Relaxed point defects in Lu3AuO6 (P-1)

Each is one defect in a periodic cell, named by the atoms that it adds and removes. Nearby atoms may have rearranged, and its site needn't be the most stable one. Unless it was free, the lattice is the bulk crystal's, which may come from another functional.

One Lu vacancy (Au6Lu17O36, charge -3), relaxed in r2SCAN:
59
Lattice="4.9568 -5.3161 -6.794 -5.0288 -5.5968 6.776 -5.3812 5.4354 -6.7889" pbc="T T T"
O -0.459 -1.653 -10.916
Au -1.211 0.078 -10.201
O -1.953 -1.021 -8.711
Lu -3.708 -2.523 -8.567
Lu -0.244 -2.465 -8.571
Lu -3.635 2.93 -8.538
O -3.732 -4.244 -7.36
O 3.201 -3.939 -7.079
O -0.291 -3.994 -7.047
O -3.731 1.39 -6.979
Lu -5.402 -5.431 -6.768
Lu 1.482 -5.362 -6.794
Lu -2.026 -5.387 -6.729
O -3.647 -1.408 -6.699
Lu -5.379 -0.158 -6.675
Lu -1.988 -0.053 -6.744
O -0.146 -1.306 -6.576
Lu -0.297 -2.826 -4.992
Lu -3.696 2.512 -4.993
O -5.512 -4.422 -4.874
O 1.513 -4.282 -4.877
O -1.924 1.092 -4.854
O -1.792 -4.445 -4.8
O -5.405 1.038 -4.82
O -2.027 -7.2 -4.173
O 1.436 -7.137 -4.139
O -5.551 -1.729 -4.076
O 1.505 -1.716 -4.041
O -1.783 -1.685 -3.944
Au -2.727 -5.467 -3.402
Au 0.721 -5.395 -3.402
Au -6.243 -0.03 -3.354
Au -2.683 -0.021 -3.381
O -6.968 -3.778 -2.722
O 0.031 -3.652 -2.684
O -3.476 1.73 -2.719
O -6.923 1.779 -2.746
O -3.41 -3.927 -2.284
O -3.569 -6.633 -2
O -0.116 -6.486 -1.947
Lu -5.186 -2.604 -1.91
O -6.972 -1.173 -1.885
O -3.475 -1.125 -1.93
O 0.037 -1.038 -1.894
Lu -1.798 -8.017 -1.832
Lu -1.698 -2.548 -1.775
O -5.369 -4.098 -0.269
Lu -3.51 -5.336 -0.237
O -1.679 -4.062 -0.169
O -1.818 -6.867 0.16
O -5.145 -1.477 0.18
O -1.718 -1.409 0.223
O -8.651 -1.558 0.27
Lu -5.254 -3.001 1.725
Lu -1.756 -8.367 1.755
O -3.512 -4.459 1.832
Lu -1.765 -2.942 1.776
Au -4.264 -5.545 3.358
O -5.04 -3.772 3.987

One Lu vacancy (Au6Lu17O36, charge -2, atomic moments summing to 0.9 μB), loosely relaxed in r2SCAN:
59
Lattice="4.9568 -5.3161 -6.794 -5.0288 -5.5968 6.776 -5.3812 5.4354 -6.7889" pbc="T T T"
O -0.462 -1.655 -10.907
Au -1.216 0.073 -10.195
O -1.965 -1.023 -8.701
Lu -3.706 -2.528 -8.61
Lu -0.242 -2.469 -8.574
Lu -3.638 2.925 -8.561
O -3.73 -4.2 -7.297
O 3.205 -3.938 -7.073
O -0.298 -3.994 -7.039
O -3.723 1.356 -6.986
Lu -5.432 -5.448 -6.76
Lu 1.481 -5.362 -6.799
Lu -1.94 -0.018 -6.753
Lu -2.008 -5.407 -6.711
O -3.641 -1.417 -6.693
Lu -5.419 -0.134 -6.669
O -0.144 -1.306 -6.578
Lu -0.286 -2.833 -4.998
Lu -3.695 2.516 -4.987
O -5.511 -4.437 -4.869
O 1.511 -4.284 -4.877
O -1.925 1.096 -4.854
O -1.809 -4.43 -4.792
O -5.399 1.043 -4.817
O -2.031 -7.188 -4.182
O 1.438 -7.135 -4.136
O -5.543 -1.726 -4.086
O -1.795 -1.677 -3.961
O 1.505 -1.716 -4.046
Au -2.732 -5.462 -3.399
Au 0.721 -5.393 -3.402
Au -6.239 -0.034 -3.359
Au -2.688 -0.019 -3.383
O -6.966 -3.779 -2.723
O 0.025 -3.651 -2.688
O -3.471 1.724 -2.717
O -6.927 1.764 -2.738
O -3.412 -3.926 -2.283
O -3.564 -6.637 -2.002
O -0.093 -6.484 -1.932
Lu -5.186 -2.6 -1.915
O -6.98 -1.161 -1.887
O -3.474 -1.124 -1.935
O 0.028 -1.03 -1.905
Lu -1.795 -8.018 -1.833
Lu -1.705 -2.553 -1.777
O -5.366 -4.095 -0.266
Lu -3.508 -5.34 -0.238
O -1.675 -4.064 -0.168
O -1.816 -6.869 0.159
O -8.663 -1.57 0.242
O -5.145 -1.481 0.178
O -1.718 -1.415 0.222
Lu -5.251 -2.996 1.734
Lu -1.753 -8.373 1.756
O -3.508 -4.457 1.83
Lu -1.764 -2.942 1.782
Au -4.265 -5.546 3.35
O -5.031 -3.776 3.994

One Au vacancy (Au5Lu18O36, charge -3), loosely relaxed in r2SCAN:
59
Lattice="4.9568 -5.3161 -6.794 -5.0288 -5.5968 6.776 -5.3812 5.4354 -6.7889" pbc="T T T"
Lu -0.418 -0.119 -13.166
O -0.415 -1.599 -11.392
O -1.96 1.753 -8.989
O -2.001 -1.208 -8.706
Lu -0.262 -2.363 -8.612
Lu -3.656 2.958 -8.555
Lu -3.678 -2.522 -8.546
Lu -1.958 0.271 -7.214
O -0.268 -3.928 -7.064
O -3.707 -4.082 -7.042
O 3.19 -3.996 -7.007
O -3.87 1.433 -7.014
Lu -1.965 -5.383 -6.842
Lu -5.438 -0.062 -6.761
O -3.696 -1.362 -6.562
O -0.182 -1.288 -6.583
Lu -3.724 -2.921 -5.058
Lu -0.241 -2.81 -5.035
O -1.89 1.043 -5.009
Lu -3.676 2.512 -5.031
O -1.935 -4.356 -4.882
O 1.489 -4.319 -4.873
O -5.402 -4.236 -4.898
O -5.389 0.998 -4.865
O -1.996 -7.225 -4.094
O 1.427 -7.164 -4.095
O -5.485 -1.826 -4.055
O -1.941 -1.772 -4.067
O 1.484 -1.71 -4.036
Au -2.682 -0.003 -3.481
Au -2.74 -5.466 -3.42
Au 0.717 -5.414 -3.395
Au -6.18 -0.064 -3.405
O -6.874 1.698 -2.756
O -3.434 1.744 -2.76
O -3.45 -3.715 -2.72
O -0.026 -3.654 -2.721
O -3.495 -1.077 -1.997
O -3.511 -6.56 -1.942
O -0.088 -6.524 -1.932
O -6.97 -1.125 -1.944
Lu -1.78 -8.07 -1.778
Lu -5.25 -2.661 -1.83
Lu -1.753 -2.548 -1.782
O -0.06 -1.009 -1.789
O -5.113 -4.104 -0.216
O -1.798 -4.101 -0.225
Lu -3.489 -0.027 -0.066
Lu -3.49 -5.536 0.045
O -1.754 -6.953 0.249
O -8.489 -1.561 0.204
O -5.181 -1.463 0.205
O -1.867 -1.461 0.194
Lu -1.76 -8.517 1.799
Lu -5.227 -3.016 1.761
Lu -1.729 -2.902 1.809
O -3.484 -4.485 1.976
Au -4.298 -5.56 3.46
O -5.037 -3.791 4.047

One Au vacancy (Au5Lu18O36, charge -2, atomic moments summing to 0.9 μB), loosely relaxed in r2SCAN:
59
Lattice="4.9568 -5.3161 -6.794 -5.0288 -5.5968 6.776 -5.3812 5.4354 -6.7889" pbc="T T T"
Lu -0.424 -0.12 -13.185
O -0.419 -1.612 -11.367
O -1.956 1.766 -9.014
O -2.004 -1.198 -8.709
Lu -3.693 -2.532 -8.554
Lu -0.249 -2.373 -8.609
Lu -3.668 2.961 -8.558
Lu -1.951 0.273 -7.195
O -0.274 -3.932 -7.064
O -3.726 -4.084 -7.03
O 3.204 -3.995 -6.998
O -3.858 1.436 -7.015
Lu -1.965 -5.391 -6.828
O -3.676 -1.36 -6.573
O -0.197 -1.287 -6.592
Lu -3.71 -2.912 -5.05
Lu -0.243 -2.81 -5.035
O -1.896 1.047 -5.004
Lu -3.664 2.508 -5.028
O -1.939 -4.355 -4.882
O 1.491 -4.318 -4.872
O -5.399 -4.246 -4.895
O -5.389 0.998 -4.861
O -1.999 -7.224 -4.094
O 1.433 -7.164 -4.088
O -5.486 -1.821 -4.061
O -1.943 -1.77 -4.067
O 1.484 -1.708 -4.039
Au -2.681 -0.003 -3.478
Au -2.741 -5.468 -3.42
Au 0.719 -5.412 -3.396
Au -6.18 -0.064 -3.405
O -3.433 1.741 -2.757
O -3.455 -3.715 -2.727
O -0.023 -3.655 -2.721
O -6.873 1.693 -2.748
O -3.494 -1.077 -1.996
O -3.512 -6.561 -1.943
O -0.083 -6.525 -1.933
O -6.97 -1.126 -1.949
Lu -1.779 -8.069 -1.779
Lu -5.229 -2.654 -1.821
Lu -1.755 -2.552 -1.787
O -0.054 -1.013 -1.793
O -5.118 -4.1 -0.218
O -1.796 -4.103 -0.227
Lu -3.486 -0.023 -0.065
Lu -3.492 -5.54 0.045
Lu -0.057 -5.489 0.013
O -8.502 -1.563 0.205
O -5.183 -1.46 0.206
O -1.861 -1.464 0.197
O -1.748 -6.948 0.251
Lu -1.772 -8.507 1.796
Lu -5.224 -3.011 1.766
Lu -1.749 -2.91 1.801
O -3.485 -4.486 1.975
Au -4.298 -5.56 3.457
O -5.036 -3.793 4.047

One interstitial O atom (Au6Lu18O37, charge -1, atomic moments summing to 0.9 μB), relaxed in r2SCAN:
61
Lattice="4.9568 -5.3161 -6.794 -5.0288 -5.5968 6.776 -5.3812 5.4354 -6.7889" pbc="T T T"
Lu -0.499 0.057 -13.432
O -0.506 -1.59 -10.906
Au -1.23 0.159 -10.164
O -2.002 -0.929 -8.705
Lu -3.683 -2.533 -8.456
Lu -0.287 -2.424 -8.493
Lu -3.659 2.973 -8.513
O -4.013 -4.089 -7.046
O -0.152 -4.019 -7.022
O -3.612 1.44 -6.959
Lu -2.058 -5.222 -6.885
O 3.116 -3.96 -6.944
O -1.998 -2.661 -6.765
Lu 1.44 -5.499 -6.552
Lu -1.941 -0.099 -6.648
O -3.845 -1.304 -6.508
O 0.015 -1.233 -6.485
Lu -0.313 -2.789 -5.073
Lu -3.71 -2.897 -5.037
Lu -3.688 2.567 -4.974
O -5.414 1.064 -4.909
O -1.996 -4.393 -4.827
O -5.461 -4.328 -4.83
O 1.429 -4.188 -4.783
O -1.957 1.096 -4.791
O 1.41 -6.966 -4.379
O -2.04 -7.224 -4.036
O -5.447 -1.789 -4.049
O -2.006 -1.704 -4.041
O 1.411 -1.712 -3.985
Au -2.768 -5.48 -3.368
Au 0.692 -5.379 -3.37
Au -6.188 -0.035 -3.425
Au -2.767 0.03 -3.312
O -6.987 -3.695 -2.719
O -6.948 1.699 -2.695
O -3.507 1.784 -2.689
O -3.492 -3.731 -2.627
O -0.028 -3.79 -2.366
O -0.045 -6.57 -1.957
O -3.565 -6.591 -1.925
O -6.999 -1.102 -1.947
O -0.055 -1.009 -1.868
Lu -5.267 -2.571 -1.765
Lu -1.773 -2.49 -1.773
O -3.541 -1.069 -1.827
Lu -1.806 -8.047 -1.741
Lu -0.057 -5.261 -0.187
O -5.349 -4.12 -0.221
O -1.831 -3.981 -0.192
Lu -3.499 -5.38 -0.097
O -1.732 -6.798 0.203
O -1.743 -1.462 0.244
O -5.344 -1.446 0.22
O -8.634 -1.483 0.258
Lu -1.84 -8.308 1.776
Lu -5.297 -2.979 1.774
Lu -1.801 -2.951 1.826
O -3.519 -4.432 1.92
Au -4.302 -5.519 3.414
O -4.983 -3.728 4.037

O in place of one Lu atom (Au6Lu17O37, charge +1, atomic moments summing to 1.8 μB), loosely relaxed in r2SCAN:
60
Lattice="4.9568 -5.3161 -6.794 -5.0288 -5.5968 6.776 -5.3812 5.4354 -6.7889" pbc="T T T"
Lu -0.489 0.062 -13.482
O -0.501 -1.657 -10.892
Au -1.233 0.077 -10.17
Lu -3.709 -2.472 -8.824
O -2.01 -1.019 -8.679
Lu -0.257 -2.48 -8.561
Lu -3.641 2.929 -8.556
O 3.226 -3.934 -7.06
O -0.336 -4.014 -7.018
O -3.729 -3.917 -7.022
O -3.709 1.315 -6.992
Lu 1.48 -5.324 -6.833
Lu -1.87 0.064 -6.772
Lu -1.919 -5.553 -6.577
O -3.652 -1.626 -6.642
O -0.142 -1.301 -6.597
O -3.717 -2.898 -5.963
Lu -0.238 -2.822 -5.025
Lu -3.705 2.524 -4.993
O 1.518 -4.267 -4.895
O -5.524 -4.458 -4.845
O -5.407 1.024 -4.816
O -1.927 1.114 -4.843
O -1.865 -4.336 -4.74
O -2.03 -7.102 -4.282
O 1.454 -7.118 -4.144
O -5.547 -1.741 -4.027
O 1.516 -1.708 -4.039
O -1.78 -1.639 -3.959
Au -2.753 -5.432 -3.396
Au 0.728 -5.359 -3.422
Au -2.705 -0.006 -3.389
Au -6.24 -0.045 -3.344
O -6.955 -3.768 -2.701
O 0.02 -3.639 -2.694
O -6.954 1.718 -2.722
O -3.459 1.718 -2.716
O -3.425 -3.925 -2.275
O -3.543 -6.647 -2.025
O -0.053 -6.467 -1.94
Lu -5.182 -2.594 -1.889
O -3.475 -1.123 -1.947
O 0.015 -1.004 -1.906
Lu -1.774 -8.016 -1.807
Lu -1.709 -2.556 -1.778
O -6.99 -1.11 -1.833
Lu -3.503 -5.366 -0.227
O -5.353 -4.093 -0.249
O -1.674 -4.064 -0.184
Lu -0.086 -5.474 0.054
O -1.79 -6.857 0.155
O -8.696 -1.538 0.229
O -5.114 -1.484 0.205
O -1.732 -1.418 0.217
Lu -1.759 -8.363 1.746
O -3.496 -4.462 1.837
Lu -5.237 -3.01 1.75
Lu -1.766 -2.96 1.755
Au -4.249 -5.548 3.351
O -5.009 -3.783 4.011

O in place of one Lu atom (Au6Lu17O37, charge -1), loosely relaxed in r2SCAN:
60
Lattice="4.9568 -5.3161 -6.794 -5.0288 -5.5968 6.776 -5.3812 5.4354 -6.7889" pbc="T T T"
Lu -0.47 0.062 -13.423
O -0.492 -1.63 -10.949
Au -1.24 0.084 -10.179
Lu -3.725 -2.469 -8.794
O -2.02 -1.02 -8.694
Lu -0.27 -2.477 -8.569
Lu -3.642 2.933 -8.539
O -3.697 -3.946 -7.055
O 3.235 -3.94 -7.065
O -0.328 -4.009 -7.048
O -3.739 1.309 -6.978
Lu 1.48 -5.312 -6.839
Lu -1.895 0.056 -6.782
O -3.677 -1.6 -6.662
Lu -5.486 -0.087 -6.678
Lu -1.913 -5.522 -6.605
O -0.168 -1.295 -6.598
O -3.419 -2.891 -6.009
Lu -0.315 -2.811 -5.004
Lu -3.699 2.509 -4.975
O 1.5 -4.263 -4.897
O -1.918 1.102 -4.853
O -5.519 -4.41 -4.827
O -5.414 1.047 -4.81
O -1.761 -4.46 -4.75
O -2.019 -7.17 -4.222
O 1.438 -7.119 -4.139
O -5.559 -1.718 -4.075
O 1.493 -1.711 -4.028
O -1.793 -1.669 -3.949
Au -2.731 -5.476 -3.382
Au 0.718 -5.355 -3.414
Au -2.687 -0.009 -3.382
Au -6.254 -0.029 -3.348
O -6.98 -3.778 -2.687
O 0.029 -3.629 -2.68
O -3.476 1.738 -2.71
O -6.968 1.76 -2.741
O -3.413 -3.939 -2.262
O -3.587 -6.652 -2.002
Lu -5.181 -2.598 -1.951
O -0.069 -6.454 -1.922
O -6.99 -1.129 -1.854
O -3.483 -1.119 -1.944
O 0.053 -0.981 -1.856
Lu -1.803 -8.019 -1.817
Lu -1.709 -2.536 -1.813
Lu -3.516 -5.341 -0.251
O -5.374 -4.083 -0.27
O -1.67 -4.061 -0.178
O -1.835 -6.862 0.153
O -5.109 -1.484 0.194
O -1.74 -1.411 0.219
O -8.662 -1.547 0.258
Lu -5.244 -3.009 1.737
Lu -1.772 -8.358 1.763
O -3.513 -4.462 1.828
Lu -1.773 -2.952 1.759
Au -4.256 -5.544 3.365
O -5.016 -3.769 4.01

O in place of one Lu atom (Au6Lu17O37, charge -3), loosely relaxed in r2SCAN:
60
Lattice="4.9568 -5.3161 -6.794 -5.0288 -5.5968 6.776 -5.3812 5.4354 -6.7889" pbc="T T T"
O -0.455 -1.696 -10.856
Au -1.227 0.027 -10.142
Lu -3.733 -2.61 -8.576
O -2.017 -1.065 -8.639
Lu -0.252 -2.491 -8.546
Lu -3.605 2.909 -8.511
O -3.556 -4.38 -7.439
O 3.264 -3.922 -7.065
O -0.254 -4.02 -7.016
O -3.735 1.314 -6.961
Lu -5.318 -5.382 -6.771
Lu 1.554 -5.353 -6.765
Lu -5.459 -0.158 -6.683
Lu -1.942 -0.008 -6.731
Lu -1.946 -5.481 -6.637
O -4.926 -2.312 -6.581
O -0.165 -1.305 -6.564
O -3.629 -1.576 -6.545
Lu -0.253 -2.826 -4.972
Lu -3.696 2.483 -4.956
O 1.582 -4.248 -4.872
O -5.496 -4.509 -4.811
O -1.773 -4.416 -4.76
O -5.407 0.998 -4.8
O -1.914 1.088 -4.829
O -2.012 -7.171 -4.195
O 1.459 -7.141 -4.126
O -5.511 -1.739 -3.962
O 1.556 -1.725 -4.008
O -1.754 -1.682 -3.921
Au -2.721 -5.459 -3.384
Au 0.765 -5.373 -3.412
Au -6.233 -0.04 -3.298
Au -2.658 -0.021 -3.347
O -6.923 1.779 -2.765
O -6.946 -3.81 -2.676
O 0.061 -3.645 -2.675
O -3.44 1.736 -2.684
O -3.401 -3.933 -2.246
O -3.582 -6.639 -2.004
O -0.056 -6.444 -1.964
Lu -5.157 -2.608 -1.878
O -3.434 -1.125 -1.896
O 0.075 -1.042 -1.873
Lu -1.774 -7.984 -1.782
Lu -1.667 -2.538 -1.761
O -6.933 -1.204 -1.827
Lu -3.531 -5.331 -0.238
O -5.432 -4.114 -0.236
O -1.671 -4.066 -0.161
O -1.969 -6.818 0.183
O -5.051 -1.512 0.206
O -1.647 -1.401 0.24
O -8.644 -1.613 0.3
Lu -1.647 -8.348 1.749
O -3.51 -4.459 1.836
Lu -5.238 -3.006 1.765
Lu -1.749 -2.942 1.789
Au -4.237 -5.562 3.368
O -5.043 -3.787 4

O in place of one Lu atom (Au6Lu17O37, charge -5), loosely relaxed in r2SCAN:
60
Lattice="4.9568 -5.3161 -6.794 -5.0288 -5.5968 6.776 -5.3812 5.4354 -6.7889" pbc="T T T"
O -0.43 -1.717 -10.838
Au -1.191 0.016 -10.17
O -1.946 -1.074 -8.685
Lu -0.206 -2.528 -8.522
Lu -3.616 2.946 -8.488
Lu -3.72 -2.553 -8.316
O -3.446 -4.399 -7.424
O 2.906 -4.047 -7.122
O -0.269 -4.062 -6.995
O -3.711 1.371 -6.96
Lu -5.376 -5.123 -6.9
Lu -1.924 0.056 -6.822
Lu -1.961 -5.549 -6.571
Lu 1.486 -5.519 -6.577
O -0.129 -1.292 -6.575
O -3.384 -1.377 -6.506
Lu -5.329 -0.498 -6.457
Lu -0.277 -2.783 -4.989
Lu -3.69 2.496 -4.998
O -5.518 -4.525 -4.86
O -1.766 -4.393 -4.754
O 1.525 -4.215 -4.824
O -5.393 1.012 -4.807
O -1.887 1.076 -4.84
O -1.991 -7.118 -4.294
O 1.432 -7.018 -4.29
O -5.532 -1.68 -4.146
O 1.546 -1.726 -3.993
O -1.725 -1.689 -3.829
Au -2.691 -5.458 -3.384
Au 0.751 -5.335 -3.353
Au -6.238 -0.016 -3.319
Au -2.651 -0.009 -3.333
O -3.433 1.774 -2.772
O -6.915 -3.807 -2.685
O -6.919 1.793 -2.74
O 0.06 -3.605 -2.635
O -3.365 -3.917 -2.266
O -3.526 -6.639 -1.992
O -0.02 -6.416 -1.883
Lu -5.148 -2.597 -1.912
O -6.916 -1.207 -1.852
O -3.449 -1.104 -1.861
O 0.085 -0.991 -1.863
Lu -1.716 -8.02 -1.661
Lu -1.636 -2.525 -1.693
Lu -3.47 -5.286 -0.256
O -5.312 -4.06 -0.263
O -0.102 -8.26 -0.146
O -1.636 -4.072 -0.132
O -5.153 -1.579 0.163
O -2.042 -6.784 0.278
O -8.704 -1.566 0.287
O -1.614 -1.404 0.264
Lu -1.695 -8.405 1.672
O -3.486 -4.441 1.839
Lu -5.23 -3.03 1.776
Lu -1.727 -2.951 1.796
Au -4.214 -5.543 3.364
O -4.997 -3.769 3.995

O in place of one Lu atom (Au6Lu17O37, charge -2, atomic moments summing to 0.9 μB), loosely relaxed in r2SCAN:
60
Lattice="4.9568 -5.3161 -6.794 -5.0288 -5.5968 6.776 -5.3812 5.4354 -6.7889" pbc="T T T"
O -0.463 -1.692 -10.847
Au -1.231 0.031 -10.131
Lu -3.72 -2.573 -8.653
O -2.019 -1.057 -8.62
Lu -0.249 -2.488 -8.546
Lu -3.614 2.907 -8.517
O -3.602 -4.331 -7.398
O 3.266 -3.923 -7.053
O -0.287 -4.021 -7.016
O -3.72 1.297 -6.959
Lu 1.529 -5.329 -6.804
Lu -5.385 -5.451 -6.741
Lu -5.472 -0.093 -6.691
Lu -1.895 0.011 -6.715
Lu -1.93 -5.518 -6.59
O -4.75 -2.499 -6.575
O -0.136 -1.304 -6.567
O -3.668 -1.552 -6.51
Lu -0.26 -2.828 -4.973
O 1.557 -4.274 -4.875
Lu -3.69 2.491 -4.95
O -5.504 -4.515 -4.807
O -1.808 -4.393 -4.763
O -5.405 1.015 -4.799
O -1.906 1.106 -4.821
O -2.008 -7.144 -4.228
O 1.461 -7.149 -4.103
O -5.522 -1.734 -3.997
O 1.548 -1.727 -4.012
O -1.76 -1.667 -3.948
Au -2.726 -5.454 -3.381
Au 0.758 -5.38 -3.4
Au -2.659 -0.015 -3.354
Au -6.237 -0.038 -3.311
O -6.953 -3.796 -2.688
O 0.053 -3.649 -2.677
O -3.441 1.733 -2.673
O -6.933 1.765 -2.749
O -3.407 -3.935 -2.237
O -3.56 -6.646 -1.996
O -0.049 -6.457 -1.93
Lu -5.167 -2.601 -1.898
O -3.447 -1.129 -1.916
O 0.07 -1.036 -1.88
Lu -1.77 -7.997 -1.785
Lu -1.679 -2.533 -1.785
O -6.958 -1.165 -1.824
Lu -3.511 -5.339 -0.238
O -5.403 -4.112 -0.243
O -1.66 -4.053 -0.169
O -1.879 -6.828 0.187
O -5.06 -1.506 0.206
O -1.674 -1.402 0.233
O -8.66 -1.61 0.289
Lu -1.676 -8.371 1.774
O -3.497 -4.461 1.832
Lu -5.23 -3.006 1.764
Lu -1.75 -2.938 1.788
Au -4.236 -5.561 3.362
O -5.033 -3.785 3.995

O in place of one Lu atom (Au6Lu17O37, charge -4, atomic moments summing to 0.9 μB), loosely relaxed in r2SCAN:
60
Lattice="4.9568 -5.3161 -6.794 -5.0288 -5.5968 6.776 -5.3812 5.4354 -6.7889" pbc="T T T"
O -0.437 -1.71 -10.827
Au -1.204 0.019 -10.154
O -1.971 -1.062 -8.66
Lu -3.716 -2.564 -8.454
Lu -0.224 -2.514 -8.528
Lu -3.605 2.928 -8.489
O -3.434 -4.368 -7.44
O 3.055 -3.982 -7.096
O -0.235 -4.056 -7.003
Lu -5.308 -5.193 -6.859
O -3.73 1.344 -6.95
Lu -1.954 -0.009 -6.751
Lu -1.932 -5.528 -6.591
Lu 1.525 -5.469 -6.639
O -3.527 -1.44 -6.571
O -0.147 -1.305 -6.565
Lu -5.402 -0.366 -6.523
Lu -0.258 -2.801 -4.972
Lu -3.694 2.504 -4.983
O -5.505 -4.533 -4.836
O -1.765 -4.393 -4.757
O 1.549 -4.238 -4.831
O -5.396 1.021 -4.796
O -1.9 1.087 -4.828
O -1.993 -7.124 -4.265
O 1.44 -7.065 -4.216
O -5.519 -1.682 -4.108
O 1.549 -1.722 -3.991
O -1.735 -1.679 -3.866
Au -2.702 -5.448 -3.386
Au 0.752 -5.349 -3.365
Au -6.236 -0.017 -3.312
Au -2.648 -0.005 -3.33
O -6.92 1.796 -2.753
O -6.925 -3.791 -2.713
O 0.065 -3.614 -2.651
O -3.422 1.776 -2.736
O -3.375 -3.916 -2.254
O -3.545 -6.632 -1.998
O -0.059 -6.424 -1.906
Lu -5.152 -2.604 -1.91
O -3.437 -1.106 -1.87
O 0.093 -1.003 -1.862
O -6.912 -1.206 -1.843
Lu -1.746 -7.984 -1.726
Lu -1.638 -2.528 -1.713
Lu -3.503 -5.295 -0.251
O -5.39 -4.093 -0.266
O -0.036 -8.259 -0.055
O -1.635 -4.082 -0.141
O -2.028 -6.798 0.247
O -5.094 -1.566 0.177
O -8.679 -1.566 0.291
O -1.61 -1.402 0.255
Lu -1.681 -8.391 1.729
O -3.497 -4.443 1.834
Lu -5.238 -3.03 1.769
Lu -1.729 -2.944 1.793
Au -4.22 -5.547 3.366
O -5.013 -3.773 4.007

O in place of one Au atom (Au5Lu18O37, charge +1, atomic moments summing to 1.8 μB), loosely relaxed in r2SCAN:
60
Lattice="4.9568 -5.3161 -6.794 -5.0288 -5.5968 6.776 -5.3812 5.4354 -6.7889" pbc="T T T"
Lu -0.431 0.107 -13.462
O -0.428 -1.853 -10.927
O -1.721 0.301 -9.854
O -1.929 1.617 -9.44
O -1.867 -0.596 -8.822
Lu -3.746 -2.605 -8.625
Lu -0.173 -2.461 -8.64
Lu -3.711 2.96 -8.536
O -3.722 -4.107 -7.1
O -0.267 -3.993 -7.066
O 3.204 -3.951 -7.045
O -3.685 1.386 -7.007
Lu 1.5 -5.344 -6.826
O -3.607 -1.435 -6.673
O -0.208 -1.358 -6.632
Lu -1.933 0.012 -6.632
Lu -3.712 -2.947 -5.058
Lu -0.233 -2.871 -5.032
Lu -3.623 2.525 -5.028
O -1.951 -4.36 -4.904
O -5.402 -4.274 -4.946
O 1.514 -4.31 -4.871
O -5.392 1.028 -4.84
O -1.878 1.115 -4.804
O -2.004 -7.203 -4.118
O 1.479 -7.157 -4.069
O -5.474 -1.795 -4.078
O -1.958 -1.715 -4.145
O 1.5 -1.721 -4.071
Au -2.754 -5.462 -3.44
Au 0.716 -5.413 -3.411
Au -6.189 -0.062 -3.383
Au -2.696 -0.013 -3.381
O -3.454 -3.718 -2.728
O -0.009 -3.673 -2.708
O -6.901 1.739 -2.701
O -3.437 1.72 -2.672
O -3.533 -6.561 -1.975
O -6.952 -1.27 -1.958
O -0.069 -6.52 -1.948
O -3.486 -1.135 -1.943
O -0.021 -1.048 -1.896
Lu -1.78 -8.021 -1.813
Lu -5.146 -2.622 -1.782
Lu -1.729 -2.57 -1.801
O -5.285 -4.141 -0.237
O -1.78 -4.101 -0.246
Lu -3.5 -5.514 -0.035
Lu -0.027 -5.473 -0.024
Lu -6.917 -0.118 -0.036
O -1.74 -6.888 0.197
O -8.637 -1.545 0.227
O -5.142 -1.482 0.203
O -1.729 -1.442 0.218
Lu -1.771 -8.443 1.715
Lu -1.79 -2.951 1.747
Lu -5.212 -2.978 1.784
O -3.483 -4.464 1.91
Au -4.261 -5.566 3.39
O -5.014 -3.812 4.058

O in place of one Au atom (Au5Lu18O37, charge -1), loosely relaxed in r2SCAN:
60
Lattice="4.9568 -5.3161 -6.794 -5.0288 -5.5968 6.776 -5.3812 5.4354 -6.7889" pbc="T T T"
Lu -0.433 -0.159 -13.205
O -0.409 -1.603 -11.41
O -1.173 0.702 -10.213
Lu -0.275 -2.377 -8.625
O -2.028 -1.218 -8.62
Lu -3.677 2.958 -8.586
Lu -3.7 -2.557 -8.512
O -0.301 -3.923 -7.06
O -3.708 1.384 -7.088
O 3.258 -3.953 -6.965
Lu 1.478 -5.29 -6.869
O -3.851 -4.092 -6.886
Lu -1.951 -0.009 -6.886
Lu -1.99 -5.374 -6.849
O -3.709 -1.381 -6.488
O -0.133 -1.3 -6.544
Lu -3.661 2.508 -5.051
Lu -3.699 -2.89 -4.965
Lu -0.241 -2.85 -5.021
O -1.936 -4.365 -4.88
O 1.497 -4.304 -4.884
O -5.394 1 -4.875
O -1.883 1.054 -4.901
O -5.509 -4.352 -4.675
O -2.016 -7.225 -4.101
O 1.44 -7.173 -4.087
O -5.466 -1.826 -4.121
O -1.948 -1.758 -4.088
O 1.48 -1.713 -4.039
Au -2.745 -5.475 -3.425
Au 0.745 -5.421 -3.402
Au -6.184 -0.091 -3.427
Au -2.689 -0.004 -3.427
O -6.861 -3.742 -2.797
O -3.456 -3.726 -2.694
O -0.012 -3.671 -2.705
O -6.905 1.644 -2.721
O -3.436 1.72 -2.701
O -3.54 -6.579 -1.977
O -6.958 -1.205 -1.957
O -3.506 -1.103 -1.977
O -0.051 -6.537 -1.939
Lu -1.774 -8.052 -1.793
Lu -5.17 -2.572 -1.776
Lu -1.736 -2.54 -1.787
O -0.006 -1.043 -1.8
O -5.291 -4.1 -0.274
O -1.784 -4.058 -0.233
Lu -3.52 -5.447 -0.072
Lu -0.045 -5.443 -0.027
O -1.785 -6.856 0.188
O -8.512 -1.583 0.163
O -5.174 -1.426 0.21
O -1.868 -1.44 0.177
Lu -1.847 -8.355 1.718
Lu -5.235 -2.988 1.768
Lu -1.744 -2.894 1.806
O -3.527 -4.488 1.916
Au -4.292 -5.554 3.43
O -5.022 -3.797 4.045
